Relaxed surfaces of HoMoO4Cl (C2/m)

Miller indices refer to the conventional cell with roughly a = 10.3 Å, b = 7.3 Å, c = 6.9 Å, beta = 107.3°. A slab's termination, or an adsorbate's site, needn't be the most stable one. Unless it was free, the lattice is the bulk crystal's, which may come from another functional.

A (001) slab (4 Cl, 4 Ho, 4 Mo and 16 O atoms), relaxed in r2SCAN:
28
Lattice="6.2349 0 0 -2.0894 5.8744 0 0 0 28.7836" pbc="T T F"
O 4.521 1.21 7.774
Mo 4.377 1.311 9.442
Cl -0.801 4.966 9.545
O 2.949 2.319 9.815
O -0.289 1.89 10.178
O 2.268 5.513 10.178
Ho 1.229 3.532 10.598
Ho 6.198 0.026 11.786
O 1.506 1.668 12.203
O 3.079 3.896 12.203
O 4.394 1.299 12.41
Cl -0.015 4.41 12.742
Mo 3.032 2.26 12.934
O 6.145 0.064 14.115
O 2.97 2.304 14.668
Mo 6.083 0.107 15.85
Cl 0.805 3.832 16.042
O 4.721 1.069 16.373
O 1.374 0.7 16.58
O 3.946 4.346 16.58
Ho 2.917 2.341 16.998
Ho -0.439 4.71 18.185
O 3.169 0.477 18.606
O 4.758 2.729 18.606
O 6.166 0.049 18.968
Cl 1.592 3.277 19.238
Mo 4.738 1.056 19.342
O 4.594 1.158 21.01

A (31-1) slab (8 Cl, 8 Ho, 8 Mo and 32 O atoms), relaxed in r2SCAN:
56
Lattice="8.0285 0 0 1.2533 9.8164 0 0 0 28.2378" pbc="T T F"
O 7.351 4.152 7.763
Cl 3.078 7.576 8.058
O 5.788 1.811 8.612
O 0.661 1.833 8.815
Mo 8.208 3.551 9.085
O 1.686 4.542 9.221
Ho 2.645 9.796 9.595
O 3.346 0.977 9.654
Mo 4.747 2.023 9.92
Ho 3.284 5.698 9.95
O 4.37 3.789 10.126
Cl 8.313 8.761 10.265
O 7.22 3.765 10.567
O 3.719 8.184 10.873
O 5.591 1.658 11.491
O 4.934 5.936 11.721
O 2.06 5.987 11.695
Cl 1.095 0.961 12.012
Ho 5.881 3.953 12.336
Mo 4.651 7.636 12.265
O 6.131 8.541 12.429
Ho 6.646 0.138 12.745
O 7.587 5.38 12.894
Mo 1.051 6.234 13.112
Cl 3.457 3.227 13.263
O 8.853 7.975 13.385
O 7.035 2.506 13.638
O 3.675 7.763 13.715
O 5.271 0.516 14.523
O 1.911 5.773 14.6
O 0.093 0.303 14.853
Cl 5.488 5.051 14.975
Mo 7.894 2.044 15.126
O 1.359 2.899 15.344
Ho 2.299 8.14 15.493
O 4.068 9.554 15.809
Ho 3.064 4.325 15.902
Mo 4.295 0.642 15.973
Cl 7.851 7.318 16.226
O 4.012 2.343 16.516
O 6.886 2.291 16.543
O 3.354 6.621 16.747
O 5.227 0.094 17.365
O 1.726 4.514 17.671
Cl 1.886 9.334 17.973
O 4.575 4.49 18.112
Ho 5.662 2.58 18.287
Mo 4.199 6.255 18.318
O 5.6 7.301 18.583
Ho 7.554 8.299 18.643
O 7.259 3.737 19.016
Mo 0.737 4.727 19.153
O 8.285 6.445 19.423
O 3.157 6.467 19.626
Cl 5.867 0.702 20.18
O 1.595 4.126 20.475

A (110) slab (4 Cl, 4 Ho, 4 Mo and 16 O atoms), relaxed in r2SCAN:
28
Lattice="6.2349 0 0 -1.6564 6.595 0 0 0 26.7976" pbc="T T F"
Cl 0.18 5.555 7.136
O 4.924 0.011 8.298
Ho 4.926 5.065 9.022
O 5.058 2.812 9.096
Mo 4.91 1.129 9.626
O 3.117 4.556 10.277
O 0.18 0.484 10.412
O 3.474 0.884 10.629
O 0.28 5.021 10.576
Mo 1.764 4.405 11.357
O 1.648 2.736 11.827
Ho 1.705 0.496 12.083
O 1.893 5.524 12.742
Cl -1.16 5.056 13.346
Cl 5.739 1.539 13.452
O 2.686 1.071 14.056
Ho 2.874 6.099 14.715
O 2.931 3.859 14.971
Mo 2.815 2.19 15.441
O 4.298 1.574 16.222
O 1.104 5.711 16.169
O 4.398 6.111 16.385
O 1.462 2.039 16.52
Mo -0.332 5.466 17.172
O -0.479 3.783 17.702
Ho -0.348 1.53 17.776
O -0.346 6.584 18.5
Cl 4.399 1.04 19.662

A (20-1) slab (6 Cl, 6 Ho, 6 Mo and 24 O atoms), relaxed in r2SCAN:
42
Lattice="7.1899 0 0 -3.5949 7.1786 0 0 0 27.6417" pbc="T T F"
Cl 3.595 6.199 7.965
O 0 6.562 7.962
O 2.144 1.857 8.072
O 5.046 1.857 8.072
Ho 0 1.614 8.213
O 0 3.791 8.45
Mo 3.595 1.999 9.082
Mo 0 5.395 9.197
O 3.595 3.624 9.74
O -1.382 5.642 10.335
O 1.382 5.642 10.335
O 3.595 0.889 10.453
Cl 0 1.206 10.674
Ho 3.595 5.601 10.775
Ho 0 6.557 12.226
O 3.595 4.167 12.484
Cl 0 3.904 12.643
O -2.223 6.618 12.712
O 2.223 6.618 12.712
O 3.595 1.422 13.244
Mo 3.595 3.058 13.839
Mo 3.595 6.947 13.803
O 0 1.404 14.398
O 2.223 3.386 14.93
O 4.967 3.386 14.93
Cl 0 6.101 14.999
O 3.595 5.837 15.158
Ho 0 3.448 15.415
Ho 3.595 4.403 16.867
Cl 3.595 1.62 16.967
O 0 1.937 17.188
O -1.382 4.363 17.307
O 1.382 4.363 17.307
O 3.595 6.381 17.901
Mo 0 4.61 18.445
Mo 0 0.827 18.56
O 0 6.214 19.191
Ho 3.595 1.212 19.429
O 1.451 0.969 19.57
O 5.739 0.969 19.57
O 0 3.443 19.679
Cl 3.595 3.806 19.677
